Relaxed point defects in MgNi (Pm-3m)

Each is one defect in a periodic cell, named by the atoms that it adds and removes. Nearby atoms may have rearranged, and its site needn't be the most stable one. Unless it was free, the lattice is the bulk crystal's, which may come from another functional.

One Ni vacancy (Mg32Ni31, net moment 5.3 μB), relaxed in r2SCAN:
63
Lattice="6.0317 -6.0317 -6.0317 6.0317 6.0317 -6.0317 6.0317 6.0317 6.0317" pbc="T T T"
Mg 9.042 -0.007 -9.04
Ni 10.575 1.508 -7.559
Ni 7.54 -1.528 -7.52
Ni 7.54 1.508 -7.54
Mg 6.051 -3.035 -6.012
Mg 9.055 0.005 -6.039
Mg 9.055 3.011 -6.039
Mg 12.056 3.023 -6.027
Ni 4.543 -1.528 -4.524
Ni 7.54 -1.434 -4.524
Ni 4.524 1.508 -4.524
Ni 7.54 1.508 -4.524
Ni 10.555 1.508 -4.524
Ni 4.543 4.543 -4.524
Ni 7.54 4.45 -4.524
Ni 10.536 4.543 -4.524
Ni 13.571 4.524 -4.524
Mg 3.011 -3.008 -3.008
Mg 6.051 -3.035 -3.035
Mg 3.023 -0.007 -3.021
Mg 6.024 0.005 -3.008
Mg 9.055 0.005 -3.008
Mg 3.023 3.023 -3.021
Mg 6.024 3.011 -3.008
Mg 9.055 3.011 -3.008
Mg 12.056 3.023 -3.021
Mg 12.068 6.024 -3.008
Mg 6.051 6.051 -3.035
Mg 9.028 6.051 -3.035
Ni 1.508 -1.488 -1.488
Ni 4.524 -1.508 -1.508
Ni 7.54 -1.528 -1.528
Ni 4.504 1.508 -1.488
Ni 7.54 1.508 -1.508
Ni 10.575 1.508 -1.488
Ni 4.524 4.524 -1.508
Ni 7.54 4.543 -1.528
Ni 10.555 4.524 -1.508
Ni 10.536 7.54 -1.528
Ni 7.54 7.54 -1.434
Mg 0.02 0.02 0.02
Mg 2.996 0.02 0.02
Mg 6.037 -0.007 -0.007
Mg 9.042 -0.007 -0.007
Mg 2.996 2.996 0.02
Mg 6.037 3.023 -0.007
Mg 9.042 3.023 -0.007
Mg 6.024 6.024 0.005
Mg 9.055 6.024 0.005
Mg 12.056 6.037 -0.007
Mg 12.056 9.042 -0.007
Mg 9.055 9.055 0.005
Ni 4.597 1.508 1.508
Ni 7.54 1.508 1.508
Ni 10.482 1.508 1.508
Ni 4.504 4.504 1.508
Ni 7.54 4.524 1.508
Ni 7.54 7.54 1.508
Mg 2.996 2.996 2.996
Mg 6.037 3.023 3.023
Mg 6.024 6.024 3.011
Ni 4.524 4.524 4.524
Ni 7.54 7.54 4.45
